Relaxed structures from a DFT study of Al on Si's site next to Mg on Si's site in SiO2 (P3221)

They can include metastable forms, forms that only their symmetry keeps from distorting, and reference structures, such as a clean host or a free molecule. Many lattices were held, and may come from another functional. Learned potentials proposed many of the starting structures, and made any amorphous part.

A supercell with the defect (1 Al, 1 Mg, 96 O and 46 Si atoms, charge -1), relaxed in r2SCAN:
144
Lattice="-12.2981 4.2602 0 -2.4596 -12.7805 0 7.3788 4.2602 10.8321" pbc="T T T"
Si -5.993 -10.475 0.033
Si -1.2 -1.965 0.066
Si -8.473 2.152 0.076
Mg -13.515 -5.724 0.372
O -2.18 -5.994 0.548
O -4.524 -10.276 0.649
O -6.957 -5.966 0.576
O -4.62 -1.811 0.645
O -12.012 2.519 0.648
O -9.619 -1.707 0.701
O -7.018 2.33 0.719
O -9.267 -7.028 1.106
O -12.073 -2.59 1.11
O -7.124 -2.467 1.121
O -4.563 -6.745 1.166
O -9.566 1.792 1.2
O -4.513 1.791 1.214
O -2.158 -2.453 1.271
O -2.133 -10.978 1.613
Al -10.889 -6.844 1.607
Si -1.245 -6.569 1.733
Si -6.037 -6.525 1.782
Si -3.653 -2.287 1.848
Si -8.567 -2.24 1.809
Si -11.044 1.965 1.823
Si -3.647 -10.772 1.948
Si -5.97 1.945 1.875
O -11.569 0.523 2.341
O -9.211 4.606 2.3
O -6.572 -7.916 2.4
O -1.852 -7.935 2.373
O -4.175 -3.689 2.444
O -9.063 -3.632 2.426
O -6.431 0.542 2.525
O -1.888 0.641 2.473
O -10.983 -5.435 2.637
O -1.138 -5.48 2.928
O -6.007 -5.454 3.002
O -8.436 -1.116 2.966
O -5.941 3.089 3.017
O -3.801 -9.608 3.104
O 1.235 -1.291 3.088
O -3.645 -1.211 3.053
Si -10.087 -4.382 3.442
Si -0.16 -4.352 3.546
Si -7.432 -8.546 3.616
Si -2.729 -8.523 3.628
Si -5.106 -4.275 3.627
Si -7.473 -0.008 3.633
Si -10.091 4.191 3.552
Si -2.686 -0.062 3.667
O -11.002 -3.249 4.172
O -1.051 -3.2 4.235
O 1.338 1.109 4.234
O -8.378 1.198 4.203
O -6.062 -3.133 4.251
O -8.306 -7.422 4.358
O -3.555 -7.338 4.359
O -3.622 1.008 4.422
O -9.155 -4.998 4.631
O -1.703 -9.154 4.715
O 0.811 -4.989 4.67
O -1.632 -0.683 4.729
O -3.974 3.604 4.72
O -9.11 3.676 4.74
O -4.153 -4.826 4.81
O -6.617 -0.641 4.843
Si 1.302 -6.383 5.327
Si -8.47 2.342 5.346
Si -8.519 -6.237 5.426
Si -1.079 -2.053 5.374
Si -6.074 -2.031 5.441
Si 1.324 2.256 5.355
Si -3.631 -6.191 5.492
Si -3.568 2.237 5.464
O -6.998 2.706 5.908
O -9.532 -1.899 5.978
O -4.582 -1.836 6.02
O 0.381 -1.831 6.018
O 2.794 2.525 5.98
O -2.166 -5.94 6.115
O -2.095 2.41 6.092
O -7.126 -5.826 6.166
O 0.285 -6.825 6.51
O -2.088 -2.52 6.547
O 2.884 -2.459 6.544
O -7.049 -2.503 6.641
O 0.388 1.77 6.586
O -7.062 6.048 6.596
O -4.657 -6.593 6.686
O -4.597 1.902 6.659
Si -6.112 2.153 7.146
Si -1.126 -6.503 7.219
Si 1.416 -2.279 7.182
Si -8.538 -2.227 7.218
Si -3.535 -2.23 7.184
Si -1.065 1.95 7.247
Si 3.759 2.048 7.189
Si -6.111 -6.305 7.339
O -6.795 0.795 7.64
O 0.969 -3.702 7.806
O -1.721 -7.852 7.87
O 3.282 -7.857 7.932
O -4.006 -3.583 7.921
O -1.519 0.57 7.934
O 3.227 0.681 7.856
O -4.178 5.101 7.999
O 3.78 -5.291 8.296
O 1.414 -1.14 8.333
O -3.495 -1.048 8.268
O 3.812 3.191 8.339
O -6.073 3.258 8.325
O -0.946 -5.403 8.381
O -1.034 3.079 8.4
O -5.976 -5.161 8.51
Si -7.625 0.198 8.91
Si 2.29 -8.479 9.043
Si 0 -4.243 8.983
Si -2.547 -0.008 9.045
Si 2.286 0.038 9.004
Si -0.129 4.24 9.043
Si -4.813 -4.222 9.142
Si -5.134 4.336 9.062
O -0.901 -3.016 9.498
O 3.637 -2.926 9.485
O 1.309 1.166 9.623
O 1.368 -7.319 9.676
O -3.47 1.165 9.653
O -1.127 5.265 9.774
O -6.104 5.413 9.76
O -3.833 -4.997 10.126
O -6.634 -0.158 10.063
O 0.855 -4.826 10.227
O -5.461 -3.057 10.158
O 3.187 -0.504 10.234
O -4.214 3.621 10.181
O 0.872 3.669 10.173
O 5.636 3.655 10.231
O -1.725 -0.68 10.259
O -4.36 -2.241 10.802
Si -1.043 -2.053 10.798
Si 3.717 -1.94 10.763
Si -3.661 2.251 10.829
Si 1.299 2.257 10.817
